Relaxed point defects in Cd3Te2Se (Cc)

Each is one defect in a periodic cell, named by the atoms that it adds and removes. Nearby atoms may have rearranged, and its site needn't be the most stable one. Unless it was free, the lattice is the bulk crystal's, which may come from another functional.

Mo in place of one Cd atom (Cd23MoSe8Te16, charge +3, atomic moments summing to 0.9 μB), loosely relaxed in r2SCAN+rVV10:
48
Lattice="-6.495 6.7655 7.3554 -6.495 -6.7655 7.3554 9.12 6.7655 7.3646" pbc="T T T"
Cd -1.225 -1.011 3.655
Cd -1.295 3.284 3.907
Se -2.553 1.076 4.617
Te 1.374 3.365 4.666
Cd -6.426 -5.824 7.315
Cd -2.576 1.099 7.265
Cd -2.579 -3.364 7.359
Mo -6.309 -1.133 7.458
Cd 1.288 3.455 7.485
Cd -6.42 3.663 7.46
Cd -2.396 5.621 7.505
Cd 5.303 5.634 7.455
Se -4.021 -1.117 8.218
Te 0.011 1.104 8.342
Te -3.822 3.337 8.377
Te 3.966 3.342 8.383
Se 0.124 5.674 8.358
Se 7.805 5.713 8.364
Cd -0.108 5.722 10.978
Cd -3.952 -1.044 11.131
Cd 0.116 1.105 11.141
Cd -0.063 10.044 11.136
Cd -7.599 1.107 11.249
Cd 3.914 3.164 11.178
Cd -3.857 3.283 11.193
Cd -3.706 7.858 11.166
Cd 4.051 7.989 11.219
Te -9.024 3.429 11.918
Te -9.065 -1.131 12.018
Te -1.302 -1.14 12.002
Te -5.121 5.62 12.037
Se -5.112 1.117 12.051
Se 2.608 1.072 12.053
Te -1.186 3.405 12.071
Se -1.204 7.85 12.053
Te 2.591 10.199 12.06
Te 2.678 5.611 12.211
Cd -5.173 1.073 14.731
Cd -1.37 7.778 14.685
Cd -1.386 3.518 14.848
Cd -5.032 5.633 14.838
Te -10.335 1.124 15.707
Te -6.464 3.375 15.697
Te 1.475 3.566 15.671
Te 1.46 7.688 15.653
Te -2.527 1.135 15.777
Se -2.53 5.686 15.772
Cd -2.604 5.732 18.436

Mo in place of one Cd atom (Cd23MoSe8Te16, charge +2, atomic moments summing to 1.8 μB), loosely relaxed in HSE06:
48
Lattice="-6.495 6.7655 7.3554 -6.495 -6.7655 7.3554 9.12 6.7655 7.3646" pbc="T T T"
Cd -1.247 -1.021 3.644
Cd -1.292 3.309 3.845
Se -2.537 1.097 4.614
Te 1.362 3.384 4.676
Cd -6.458 -5.758 7.335
Cd -2.588 1.101 7.272
Cd -2.599 -3.349 7.379
Mo -6.291 -1.132 7.454
Cd -6.467 3.55 7.462
Cd 1.287 3.465 7.492
Cd -2.413 5.626 7.515
Cd 5.325 5.633 7.468
Se -4 -1.101 8.259
Te 0.009 1.111 8.346
Se 7.844 5.69 8.343
Te -3.839 3.346 8.369
Te 3.971 3.337 8.383
Se 0.106 5.673 8.389
Cd -0.065 5.721 11.034
Cd -3.94 -1.045 11.092
Cd -0.038 10.037 11.145
Cd -7.617 1.079 11.194
Cd 0.126 1.109 11.153
Cd 3.921 3.198 11.185
Cd -3.882 3.27 11.178
Cd -3.727 7.875 11.168
Cd 4.058 7.964 11.206
Te -9.014 3.406 11.939
Te -1.294 -1.143 12.01
Se -5.13 1.099 12.048
Te -5.132 5.623 12.032
Te 2.621 10.194 12.044
Te -9.063 -1.135 12.051
Se 2.628 1.083 12.051
Te -1.216 3.399 12.063
Se -1.222 7.853 12.058
Te 2.669 5.621 12.21
Cd -5.182 1.059 14.73
Cd -1.327 7.771 14.704
Cd -1.349 3.53 14.848
Cd -5.047 5.634 14.836
Te 1.475 3.549 15.644
Te 1.465 7.713 15.64
Te -10.345 1.126 15.713
Te -6.469 3.369 15.7
Te -2.525 1.145 15.757
Se -2.544 5.685 15.759
Cd -2.584 5.737 18.43

Mo in place of one Cd atom (Cd23MoSe8Te16, charge +1, atomic moments summing to 2.5 μB), loosely relaxed in HSE06:
48
Lattice="-6.495 6.7655 7.3554 -6.495 -6.7655 7.3554 9.12 6.7655 7.3646" pbc="T T T"
Cd -1.279 -1.024 3.67
Cd -1.296 3.271 3.788
Se -2.552 1.095 4.651
Te 1.359 3.395 4.669
Cd -6.451 -5.831 7.313
Cd -2.61 1.073 7.315
Cd -2.654 -3.275 7.435
Mo -6.412 -1.156 7.545
Cd 1.299 3.47 7.486
Cd -6.461 3.603 7.459
Cd -2.389 5.639 7.491
Cd 5.305 5.632 7.469
Se -4.021 -1.059 8.268
Te 0.021 1.113 8.342
Te 3.972 3.327 8.39
Te -3.822 3.376 8.357
Se 0.114 5.672 8.398
Se 7.818 5.683 8.364
Cd -3.941 -1.036 11.032
Cd -7.629 1.118 11.143
Cd -0.012 5.72 11.061
Cd -0.022 10.036 11.146
Cd 0.135 1.111 11.153
Cd 3.893 3.242 11.206
Cd -3.894 3.268 11.165
Cd -3.733 7.879 11.162
Cd 4.035 7.916 11.23
Te -9.029 -1.138 12.018
Te -1.297 -1.143 12.006
Se -5.14 1.096 12.041
Se 2.648 1.062 12.025
Te -9.037 3.41 11.986
Te -5.142 5.625 12.033
Te 2.644 10.208 12.03
Te -1.227 3.398 12.052
Se -1.224 7.853 12.053
Te 2.653 5.617 12.237
Cd -5.189 1.059 14.724
Cd -1.245 7.79 14.718
Cd -5.024 5.629 14.844
Cd -1.293 3.491 14.854
Te 1.467 3.324 15.638
Te 1.503 7.902 15.631
Te -10.334 1.122 15.703
Te -6.482 3.372 15.694
Se -2.501 5.678 15.718
Te -2.548 1.139 15.766
Cd -2.554 5.731 18.388

Mo in place of one Cd atom (Cd23MoSe8Te16, atomic moments summing to 3.3 μB), relaxed in HSE06:
48
Lattice="-6.495 6.7655 7.3554 -6.495 -6.7655 7.3554 9.12 6.7655 7.3646" pbc="T T T"
Cd -1.316 -1.029 3.704
Cd -1.313 3.248 3.72
Se -2.579 1.097 4.679
Te 1.334 3.4 4.675
Mo -6.173 -1.14 7.43
Cd -2.6 1.042 7.361
Cd -2.447 5.632 7.434
Cd -2.615 -3.28 7.479
Cd -6.519 3.542 7.482
Cd 1.304 3.478 7.485
Cd 5.329 5.631 7.536
Te -3.845 3.363 8.342
Se 0.058 5.672 8.327
Te 0.049 1.124 8.358
Te 3.966 3.326 8.398
Se 7.843 5.681 8.398
Se -3.805 -1.09 8.456
Cd -0.093 5.731 10.982
Cd -3.874 -1.035 11.139
Cd -7.649 1.127 11.064
Cd -3.762 7.894 11.149
Cd 0.148 1.129 11.17
Cd -3.916 3.258 11.151
Cd 3.854 3.292 11.223
Cd 4 7.871 11.234
Cd -0.003 10.028 11.162
Te -9.032 -1.143 11.975
Se -5.165 1.095 12.039
Se 2.658 1.071 12.041
Te -9.061 3.397 12.016
Te -1.26 3.401 12.039
Te -5.158 5.625 12.03
Se -1.262 7.865 12.039
Te 2.662 10.207 12.036
Te -1.229 -1.142 12.081
Te 2.507 5.628 12.1
Cd -5.178 1.047 14.715
Cd 2.614 0.997 14.714
Cd -1.224 7.8 14.721
Cd -5.02 5.633 14.842
Cd -1.244 3.49 14.858
Te 1.472 3.393 15.621
Te 1.479 7.849 15.599
Te -10.35 1.119 15.693
Te -6.436 3.358 15.709
Se -2.503 5.677 15.701
Te -2.543 1.151 15.759
Cd -2.561 5.74 18.369

Mo in place of one Cd atom (Cd23MoSe8Te16, charge -1, atomic moments summing to 3.9 μB), relaxed in HSE06:
48
Lattice="-6.495 6.7655 7.3554 -6.495 -6.7655 7.3554 9.12 6.7655 7.3646" pbc="T T T"
Cd -1.321 -1.036 3.689
Cd -1.339 3.235 3.742
Te 1.337 3.421 4.648
Se -2.576 1.083 4.683
Cd -2.565 1.036 7.353
Cd -2.582 -3.278 7.479
Cd -6.563 3.472 7.503
Cd 1.3 3.516 7.455
Cd -2.486 5.627 7.465
Cd 5.356 5.631 7.515
Mo -6.198 -1.149 7.603
Te -3.864 3.338 8.339
Se 0.031 5.675 8.333
Se -3.708 -1.09 8.392
Te 0.081 1.153 8.361
Te 3.951 3.346 8.357
Se 7.864 5.681 8.382
Cd -3.876 -1.03 11.024
Cd 0.065 5.738 11.016
Cd -7.674 1.135 11.084
Cd -3.904 3.255 11.148
Cd -3.754 7.902 11.149
Cd 0.156 1.14 11.182
Cd 3.858 3.319 11.182
Cd 4.011 7.844 11.181
Cd 0.009 10.021 11.174
Te -9.045 -1.145 12.007
Se -5.162 1.083 12.011
Se 2.67 1.092 12.045
Te -9.062 3.404 12.027
Te -1.243 3.432 12.025
Te -5.156 5.626 12.029
Se -1.247 7.843 12.024
Te 2.677 10.181 12.043
Te -1.232 -1.141 12.057
Te 2.624 5.63 12.134
Cd -5.186 1.013 14.681
Cd 2.578 1.066 14.732
Cd -1.262 7.808 14.712
Cd -5.04 5.632 14.845
Cd -1.283 3.489 14.851
Te -10.365 1.138 15.695
Te -2.561 1.133 15.709
Te -6.405 3.329 15.713
Te 1.37 3.391 15.688
Se -2.532 5.679 15.71
Te 1.369 7.851 15.664
Cd -2.574 5.737 18.388

Mo in place of one Cd atom (Cd23MoSe8Te16, charge +4), relaxed in HSE06:
48
Lattice="-6.495 6.7655 7.3554 -6.495 -6.7655 7.3554 9.12 6.7655 7.3646" pbc="T T T"
Cd -1.192 -1.012 3.655
Cd -1.297 3.277 4.01
Se -2.548 1.059 4.62
Te 1.377 3.351 4.643
Cd -6.376 -5.885 7.296
Cd -2.555 1.141 7.261
Mo -6.315 -1.12 7.424
Cd -6.369 3.73 7.44
Cd 5.308 5.635 7.44
Cd 1.262 3.446 7.471
Cd -2.408 5.621 7.482
Se -4.097 -1.128 8.202
Te 0.01 1.099 8.345
Se 0.11 5.669 8.343
Te -3.813 3.34 8.399
Te 3.941 3.366 8.378
Se 7.804 5.717 8.366
Cd -0.162 5.718 10.952
Cd 0.106 1.092 11.134
Cd -0.069 10.055 11.128
Cd -3.95 -1.047 11.18
Cd 3.95 3.111 11.154
Cd -3.836 3.3 11.209
Cd -3.701 7.842 11.167
Cd 4.079 8.043 11.201
Cd -7.598 1.111 11.349
Te -9.017 3.441 11.908
Te -9.076 -1.132 11.996
Te -1.3 -1.142 12.002
Te -5.108 5.622 12.047
Se -5.098 1.131 12.051
Se 2.597 1.078 12.053
Te -1.154 3.396 12.091
Se -1.195 7.856 12.055
Te 2.577 10.19 12.065
Te 2.667 5.611 12.242
Cd -5.19 1.078 14.737
Cd -9.04 3.35 14.69
Cd -1.479 7.792 14.662
Cd -1.47 3.503 14.841
Cd -5.038 5.636 14.84
Te 1.548 3.638 15.633
Te 1.526 7.644 15.625
Te -10.327 1.123 15.717
Te -6.459 3.383 15.701
Te -2.543 1.113 15.78
Se -2.536 5.684 15.788
Cd -2.621 5.727 18.451

Mo in place of one Cd atom (Cd23MoSe8Te16, charge -2), relaxed in HSE06:
48
Lattice="-6.495 6.7655 7.3554 -6.495 -6.7655 7.3554 9.12 6.7655 7.3646" pbc="T T T"
Cd -1.323 -1.026 3.676
Cd -1.318 3.235 3.763
Se -2.574 1.09 4.683
Te 1.35 3.423 4.674
Cd -2.65 0.985 7.361
Cd -2.682 -3.217 7.492
Cd -6.545 3.522 7.479
Cd 1.281 3.495 7.487
Cd -2.442 5.633 7.485
Cd 5.322 5.631 7.464
Mo -6.456 -1.136 7.554
Se -4.103 -1.084 8.26
Te 0.018 1.119 8.341
Te -3.855 3.351 8.34
Te 3.95 3.346 8.38
Se 0.072 5.684 8.382
Se 7.813 5.683 8.377
Cd -3.928 -1.024 10.939
Cd -7.662 1.151 11.122
Cd -3.919 3.26 11.147
Cd 0.094 5.739 11.066
Cd -0.005 10.027 11.148
Cd 0.15 1.127 11.158
Cd 3.848 3.327 11.206
Cd 4.017 7.848 11.198
Cd -3.757 7.902 11.152
Te -9.035 -1.143 12.017
Te -1.293 -1.14 11.993
Se -5.154 1.085 12.032
Se 2.659 1.085 12.018
Te -9.065 3.413 12.027
Te -1.242 3.42 12.014
Te -5.16 5.629 12.03
Se -1.243 7.85 12.024
Te 2.663 10.189 12.016
Te 2.646 5.639 12.295
Cd -5.195 1.046 14.703
Cd 2.595 1.009 14.697
Cd -1.242 7.82 14.704
Cd -1.268 3.489 14.834
Cd -5.022 5.632 14.847
Te -10.36 1.134 15.698
Te -2.555 1.142 15.727
Te -6.479 3.369 15.687
Te 1.431 3.419 15.672
Se -2.505 5.683 15.693
Te 1.425 7.826 15.666
Cd -2.561 5.741 18.37

Mo in place of one Cd atom (Cd23MoSe8Te16, charge +3, atomic moments summing to 0.9 μB), relaxed in HSE06:
48
Lattice="-6.495 6.7655 7.3554 -6.495 -6.7655 7.3554 9.12 6.7655 7.3646" pbc="T T T"
Cd -1.225 -1.012 3.659
Cd -1.288 3.295 3.918
Se -2.548 1.084 4.617
Te 1.373 3.364 4.67
Cd -6.415 -5.827 7.314
Cd -2.574 1.115 7.264
Cd -6.41 3.673 7.449
Mo -6.307 -1.136 7.46
Cd 1.291 3.451 7.486
Cd -2.398 5.623 7.502
Cd 5.303 5.636 7.451
Se -4.041 -1.119 8.207
Te 0.011 1.106 8.34
Te -3.825 3.342 8.38
Te 3.969 3.344 8.383
Se 0.12 5.67 8.362
Se 7.811 5.712 8.362
Cd -0.124 5.719 10.982
Cd -3.953 -1.045 11.149
Cd 0.114 1.1 11.135
Cd -0.06 10.047 11.129
Cd 3.921 3.154 11.175
Cd -3.858 3.285 11.19
Cd -3.715 7.858 11.163
Cd 4.057 7.999 11.212
Cd -7.604 1.101 11.265
Te -9.023 3.425 11.919
Te -9.067 -1.131 12.024
Te -1.299 -1.141 12.002
Te -5.122 5.622 12.035
Se -1.209 7.854 12.05
Se -5.114 1.12 12.056
Se 2.608 1.07 12.052
Te -1.187 3.397 12.07
Te 2.59 10.197 12.057
Te 2.687 5.612 12.241
Cd -5.175 1.074 14.739
Cd -9.069 3.385 14.709
Cd -1.38 7.778 14.68
Cd -1.395 3.518 14.841
Cd -5.04 5.637 14.833
Te 1.474 7.657 15.649
Te -10.334 1.122 15.71
Te -6.463 3.378 15.695
Te 1.486 3.588 15.665
Te -2.528 1.135 15.773
Se -2.537 5.684 15.767
Cd -2.602 5.727 18.434

V in place of one Cd atom (Cd23Se8Te16V, charge -1, atomic moments summing to 3.1 μB), relaxed in r2SCAN+rVV10:
48
Lattice="-6.495 6.7655 7.3554 -6.495 -6.7655 7.3554 9.12 6.7655 7.3646" pbc="T T T"
Cd -1.306 -1.031 3.691
Cd -1.312 3.245 3.774
Se -2.56 1.086 4.7
Te 1.357 3.423 4.681
Cd -2.596 1.023 7.368
Cd -2.681 -3.313 7.516
Cd -6.398 -1.192 7.535
Cd 1.288 3.535 7.493
Cd -6.552 3.554 7.533
Cd -2.505 5.675 7.505
Cd 5.424 5.661 7.521
Te 0.067 1.14 8.347
Te 3.983 3.376 8.314
Se -3.86 -1.089 8.369
Te -3.854 3.344 8.363
Se 0.021 5.698 8.362
Se 7.931 5.804 8.393
Cd -3.879 -1.026 11.037
Cd 0.02 5.745 11.031
Cd 3.91 3.293 11.122
Cd -3.766 7.9 11.114
Cd -7.661 1.127 11.16
Cd 0.18 1.143 11.161
Cd -3.903 3.258 11.177
Cd 4.047 7.914 11.196
Cd -0.002 10.025 11.173
Te -9.045 -1.159 12.032
Te -1.233 -1.126 12.048
Se -5.148 1.083 12.047
Se 2.708 1.1 12.009
Te -9.049 3.414 12.046
Te -1.223 3.421 12.042
Te -5.148 5.628 12.043
Se -1.262 7.851 12.022
Te 2.652 5.629 12.06
Te 2.661 10.211 12.063
V 2.587 0.96 14.533
Cd -5.182 1.031 14.719
Cd -1.291 7.782 14.7
Cd -1.205 3.489 14.87
Cd -5.044 5.606 14.856
Te -10.524 1.121 15.667
Te -2.541 1.146 15.726
Te 1.46 3.184 15.694
Te -6.48 3.331 15.712
Se -2.518 5.644 15.691
Te 1.352 7.901 15.711
Cd -2.554 5.733 18.356

V in place of one Cd atom (Cd23Se8Te16V, atomic moments summing to 2.5 μB), relaxed in r2SCAN+rVV10:
48
Lattice="-6.495 6.7655 7.3554 -6.495 -6.7655 7.3554 9.12 6.7655 7.3646" pbc="T T T"
Cd -1.267 -1.078 3.643
V -1.439 3.177 3.885
Te 1.2 3.447 4.58
Se -2.529 1.046 4.665
Cd -6.51 -5.693 7.378
Cd -2.581 1.026 7.363
Cd 1.268 3.507 7.403
Cd -2.431 5.625 7.439
Cd -2.609 -3.25 7.474
Cd -6.376 -1.141 7.509
Cd -6.501 3.512 7.484
Cd 5.344 5.627 7.487
Se -3.851 -1.081 8.348
Te 3.926 3.344 8.321
Se 7.86 5.687 8.346
Te 0.063 1.14 8.355
Te -3.827 3.351 8.358
Se 0.063 5.678 8.355
Cd -3.917 -1.031 11.022
Cd 0.002 5.761 11.028
Cd 3.856 3.259 11.138
Cd -3.796 7.948 11.141
Cd 0.158 1.121 11.174
Cd -7.646 1.185 11.165
Cd -3.857 3.27 11.181
Cd 4.049 7.895 11.174
Cd 0.004 10.025 11.162
Te -8.968 -1.164 11.966
Te -1.271 -1.151 12.023
Se -5.134 1.107 12.032
Te -9.086 3.434 12.016
Te -5.132 5.633 12.029
Se -1.279 7.869 12.024
Te 2.679 10.202 12.032
Se 2.668 1.077 12.064
Te -1.19 3.428 12.073
Te 2.643 5.629 12.055
Cd -5.18 1.028 14.701
Cd -1.287 7.795 14.697
Cd -5.031 5.628 14.849
Cd -1.238 3.51 14.89
Te -10.333 1.128 15.672
Te -2.537 1.145 15.713
Te -6.434 3.344 15.703
Se -2.524 5.681 15.727
Te 1.354 7.92 15.71
Te 1.398 3.362 15.877
Cd -2.527 5.75 18.403

V in place of one Cd atom (Cd23Se8Te16V, charge +2, atomic moments summing to 1.1 μB), loosely relaxed in r2SCAN+rVV10:
48
Lattice="-6.495 6.7655 7.3554 -6.495 -6.7655 7.3554 9.12 6.7655 7.3646" pbc="T T T"
Cd -1.262 -0.996 3.674
Cd -1.299 3.23 3.798
Se -2.539 1.083 4.684
Te 1.37 3.424 4.657
Cd -2.665 -3.258 7.44
Cd -2.541 1.014 7.366
Cd -2.495 5.609 7.429
Cd -6.367 -1.116 7.491
Cd -6.507 3.503 7.482
Cd 1.272 3.526 7.488
Cd 5.333 5.642 7.524
Se -3.854 -1.085 8.344
Se -0.001 5.687 8.341
Se 7.961 5.812 8.288
Te 0.095 1.134 8.396
Te -3.832 3.323 8.352
Te 3.957 3.336 8.392
Cd -3.866 -1.022 11.014
Cd -0.023 5.742 11.011
Cd -3.781 7.888 11.141
Cd -7.62 1.14 11.155
Cd 0.143 1.128 11.212
Cd -3.897 3.244 11.182
Cd 3.89 3.262 11.215
Cd 4.061 7.874 11.229
Cd -0.042 10.012 11.172
Te -9.028 -1.153 11.965
Se -5.128 1.076 12.038
Te -9.022 3.433 11.974
Te -5.135 5.609 12.044
Te 2.619 5.614 12.035
Se -1.28 7.842 12.025
Te 2.645 10.169 12.029
Te -1.245 -1.15 12.069
Te -1.232 3.424 12.076
Se 2.655 1.064 12.213
Cd -5.195 1.018 14.708
V 2.62 1.003 14.686
Cd -1.322 7.777 14.695
Cd -1.314 3.476 14.899
Cd -5.063 5.591 14.871
Te -10.487 1.116 15.64
Te 1.46 3.221 15.643
Te -6.498 3.312 15.705
Te 1.334 7.917 15.7
Te -2.57 1.126 15.759
Se -2.542 5.661 15.759
Cd -2.575 5.712 18.427

V in place of one Cd atom (Cd47Se16Te32V, charge +1, atomic moments summing to 1.8 μB), relaxed in r2SCAN+rVV10:
96
Lattice="5.1825 0 -14.7155 -15.615 0 -0.0092 -7.8075 13.5311 -0.0046" pbc="T T T"
Cd -6.576 3.522 -14.618
Cd 1.262 3.485 -14.598
Cd -10.287 5.628 -14.606
Cd -2.496 5.632 -14.581
Cd -10.451 10.278 -14.595
Cd -2.615 10.284 -14.619
Cd -14.237 12.391 -14.616
Cd -6.406 12.432 -14.598
Te -7.969 1.144 -13.784
Te -11.617 3.214 -13.785
Se -3.81 12.581 -13.78
Te -0.009 1.149 -13.698
Te -3.922 3.335 -13.721
Se -7.795 5.689 -13.714
Se 0.027 5.657 -13.709
Te -11.697 7.886 -13.718
Te -3.886 7.94 -13.718
Te -15.587 10.093 -13.722
Te -7.768 10.127 -13.724
Se -11.735 12.45 -13.724
Cd -11.734 12.503 -11.056
Cd -0.02 5.731 -11.04
Cd -7.81 5.766 -11.049
Cd -3.901 12.539 -11.042
Cd -7.715 1.137 -10.911
Cd 0.094 1.133 -10.883
Cd -11.726 3.23 -10.924
Cd -3.948 3.262 -10.911
Cd -11.596 7.889 -10.899
Cd -3.785 7.913 -10.9
Cd -15.637 10.002 -10.913
Cd -7.843 10.033 -10.913
Se -5.203 1.085 -10.061
Te -9.071 3.442 -10.059
Te -12.991 5.587 -10.064
Te -5.17 10.226 -10.062
Te -16.889 12.378 -10.059
Se 2.612 1.089 -10.035
Te -1.29 3.427 -10.03
Te -5.183 5.636 -10.04
Se -1.278 7.841 -10.037
Se -9.085 7.861 -10.043
Te -12.979 10.183 -10.044
Te -9.105 12.387 -10.029
Cd -13.02 1.024 -7.368
Cd -5.213 1.027 -7.385
Cd -16.924 7.786 -7.384
Cd -9.115 7.793 -7.38
Cd -9.128 3.515 -7.241
Cd -1.342 3.515 -7.227
Cd -12.893 5.612 -7.24
Cd -5.087 5.641 -7.229
Cd -13.043 10.272 -7.238
Cd -5.235 10.304 -7.241
Cd -16.788 12.397 -7.233
Cd -8.997 12.399 -7.219
Te -10.38 1.148 -6.384
Te -14.297 3.322 -6.351
Te -6.466 3.341 -6.373
Se -10.384 5.681 -6.376
Se -2.582 5.687 -6.362
Te -14.288 7.895 -6.38
Te -6.479 7.93 -6.379
Te -18.184 10.106 -6.389
Te -10.381 10.1 -6.374
Se -14.28 12.45 -6.37
Te -2.576 1.147 -6.333
Se -6.494 12.467 -6.331
Cd -10.406 5.754 -3.713
Cd -2.616 5.756 -3.709
Cd -14.32 12.509 -3.708
Cd -6.501 12.498 -3.667
Cd -10.262 1.139 -3.574
Cd -6.529 3.258 -3.566
Cd -14.184 7.902 -3.568
Cd -6.378 7.896 -3.567
Cd -18.231 10.009 -3.583
Cd -10.449 10.01 -3.576
Cd -2.493 1.138 -3.522
Cd -14.331 3.272 -3.546
Se -7.766 1.087 -2.68
Te -11.666 3.423 -2.7
Te -3.862 3.44 -2.682
Te -15.599 5.621 -2.693
Te -7.779 5.623 -2.679
Se -11.684 7.843 -2.683
Se -3.877 7.856 -2.68
Te -15.573 10.193 -2.688
Te -7.783 10.193 -2.701
Te -19.477 12.393 -2.705
Te -11.681 12.381 -2.685
Se 0.032 1.084 -2.487
V -15.647 1.003 -0.027
Cd -7.829 1.025 -0.018
Cd -19.517 7.772 -0.029
Cd -11.707 7.798 -0.022

V in place of one Cd atom (Cd23Se8Te16V, charge +1, atomic moments summing to 1.8 μB), relaxed in HSE06:
48
Lattice="-6.495 6.7655 7.3554 -6.495 -6.7655 7.3554 9.12 6.7655 7.3646" pbc="T T T"
Cd -1.266 -0.994 3.687
Cd -1.283 3.224 3.8
Se -2.552 1.086 4.696
Te 1.365 3.432 4.675
Cd -2.635 -3.243 7.438
Cd -2.552 1.022 7.378
Cd -2.485 5.606 7.437
Cd -6.361 -1.127 7.482
Cd -6.489 3.503 7.464
Cd 1.289 3.525 7.494
Cd 5.332 5.661 7.498
Se 0.011 5.695 8.346
Se 7.942 5.826 8.304
Se -3.855 -1.085 8.358
Te 0.093 1.139 8.396
Te -3.839 3.334 8.36
Te 3.965 3.355 8.384
Cd -3.873 -1.021 11.03
Cd -0.012 5.749 11.015
Cd -7.631 1.133 11.139
Cd 0.124 1.139 11.208
Cd -3.892 3.249 11.169
Cd 3.91 3.297 11.194
Cd -3.79 7.901 11.161
Cd 4.052 7.89 11.206
Cd -0.022 10.018 11.151
Te -9.026 -1.156 11.977
Se -5.137 1.083 12.037
Te -9.023 3.429 11.985
Te -5.138 5.615 12.036
Te 2.622 5.628 12.045
Se -1.283 7.855 12.019
Te 2.644 10.181 12.032
Te -1.24 -1.148 12.051
Te -1.231 3.435 12.057
Se 2.673 1.08 12.196
Cd -5.194 1.03 14.703
V 2.629 0.994 14.667
Cd -1.31 7.795 14.702
Cd -1.294 3.474 14.859
Cd -5.051 5.609 14.86
Te -10.485 1.131 15.627
Te -2.562 1.141 15.749
Te 1.453 3.201 15.658
Te -6.481 3.326 15.7
Se -2.526 5.662 15.742
Te 1.343 7.913 15.697
Cd -2.559 5.705 18.415

V in place of one Cd atom (Cd23Se8Te16V, atomic moments summing to 2.6 μB), relaxed in HSE06:
48
Lattice="-6.495 6.7655 7.3554 -6.495 -6.7655 7.3554 9.12 6.7655 7.3646" pbc="T T T"
Cd -1.278 -1.037 3.7
Cd -1.289 3.26 3.754
Se -2.529 1.095 4.677
Te 1.364 3.424 4.672
Cd -2.546 1.033 7.358
Cd -2.649 -3.279 7.476
Cd -6.355 -1.108 7.483
Cd -6.487 3.447 7.468
Cd 1.276 3.52 7.486
Cd 5.344 5.623 7.5
Cd -2.504 5.671 7.476
Se 0.02 5.695 8.349
Se -3.839 -1.07 8.351
Te 0.084 1.135 8.389
Te -3.828 3.342 8.354
Te 3.944 3.347 8.371
Se 7.875 5.629 8.377
Cd -3.875 -1.025 11.025
Cd 0.004 5.743 11.024
Cd -3.778 7.904 11.093
Cd -7.658 1.127 11.161
Cd 0.193 1.142 11.208
Cd -3.893 3.254 11.165
Cd 3.897 3.283 11.183
Cd 4.075 7.904 11.17
Cd -0.009 10.02 11.161
Te -9.049 -1.154 12.012
Te -1.231 -1.133 12.04
Se -5.144 1.084 12.036
Te -9.043 3.416 12.023
Te -1.227 3.423 12.049
Te -5.129 5.627 12.034
Te 2.649 5.653 12.031
Se -1.277 7.852 12.017
Te 2.664 10.187 12.027
Se 2.691 1.125 12.151
V 2.519 0.922 14.717
Cd -5.177 1.032 14.713
Cd -1.325 7.791 14.694
Cd -1.24 3.512 14.867
Cd -5.045 5.615 14.851
Te -10.493 1.151 15.638
Te -2.527 1.147 15.711
Te -6.465 3.337 15.703
Te 1.458 3.298 15.656
Se -2.534 5.667 15.745
Te 1.326 7.896 15.71
Cd -2.588 5.77 18.428

V in place of one Cd atom (Cd23Se8Te16V, charge +3), loosely relaxed in HSE06:
48
Lattice="-6.495 6.7655 7.3554 -6.495 -6.7655 7.3554 9.12 6.7655 7.3646" pbc="T T T"
Cd -1.253 -0.991 3.773
Cd -1.288 3.227 3.875
Te 1.37 3.444 4.634
Se -2.553 1.089 4.697
Cd -2.615 -3.197 7.404
Cd -6.314 -1.018 7.436
Cd -2.531 1.016 7.39
Cd -6.438 3.432 7.424
Cd -2.46 5.53 7.398
Cd 1.274 3.532 7.475
Cd 5.25 5.663 7.474
Se 8.034 5.984 8.246
Se 0.004 5.704 8.33
Se -3.852 -1.092 8.362
Te 0.114 1.141 8.396
Te -3.831 3.326 8.377
Te 3.948 3.345 8.387
Cd -3.848 -1.004 11.028
Cd -0.028 5.759 10.989
Cd -7.576 1.145 11.145
Cd -0.046 10.005 11.137
Cd 0.079 1.132 11.196
Cd -3.854 3.225 11.184
Cd 3.92 3.333 11.191
Cd -3.802 7.894 11.225
Cd 4.045 7.885 11.25
Te -9.022 -1.127 11.954
Se -5.105 1.079 12.047
Te -9.025 3.411 11.966
Te -5.12 5.589 12.015
Te 2.595 5.617 12.038
Se -1.293 7.849 12.003
Te 2.615 10.18 12.023
Te -1.219 -1.16 12.057
Te -1.189 3.443 12.072
Se 2.674 1.085 12.375
Cd -5.179 1.028 14.702
V 2.634 1.031 14.704
Cd -1.332 7.797 14.677
Cd -1.421 3.482 14.836
Cd -5.073 5.594 14.854
Te -10.621 1.12 15.556
Te 1.529 3.062 15.595
Te -6.494 3.304 15.695
Te 1.306 7.924 15.714
Te -2.547 1.143 15.797
Se -2.548 5.684 15.757
Cd -2.547 5.653 18.422

V in place of one Cd atom (Cd23Se8Te16V, charge -1, atomic moments summing to 3.1 μB), relaxed in HSE06:
48
Lattice="-6.495 6.7655 7.3554 -6.495 -6.7655 7.3554 9.12 6.7655 7.3646" pbc="T T T"
Cd -1.298 -1.032 3.712
Cd -1.306 3.244 3.784
Se -2.563 1.088 4.701
Te 1.359 3.419 4.679
Cd -2.597 1.026 7.372
Cd -2.671 -3.31 7.51
Cd -6.393 -1.184 7.526
Cd -6.542 3.547 7.525
Cd 1.291 3.528 7.489
Cd -2.502 5.67 7.5
Cd 5.411 5.667 7.512
Te 0.065 1.139 8.347
Te 3.984 3.378 8.319
Se -3.86 -1.092 8.371
Te -3.853 3.348 8.365
Se 0.026 5.692 8.361
Se 7.911 5.78 8.411
Cd -3.878 -1.027 11.042
Cd 0.019 5.741 11.034
Cd 3.923 3.309 11.119
Cd -3.767 7.898 11.118
Cd -7.661 1.127 11.158
Cd 0.172 1.142 11.155
Cd -3.9 3.259 11.176
Cd 4.044 7.912 11.195
Cd -0.002 10.029 11.172
Te -9.043 -1.158 12.029
Te -1.229 -1.122 12.045
Se -5.149 1.086 12.047
Se 2.709 1.111 11.984
Te -9.045 3.412 12.045
Te -1.223 3.415 12.041
Te -5.141 5.626 12.044
Se -1.26 7.853 12.024
Te 2.651 5.632 12.058
Te 2.66 10.207 12.062
V 2.561 0.947 14.529
Cd -5.181 1.034 14.721
Cd -1.29 7.788 14.703
Cd -1.216 3.483 14.863
Cd -5.045 5.607 14.854
Te -10.525 1.124 15.665
Te -2.54 1.147 15.731
Te 1.452 3.193 15.699
Te -6.473 3.337 15.715
Se -2.518 5.646 15.695
Te 1.354 7.905 15.711
Cd -2.55 5.726 18.361
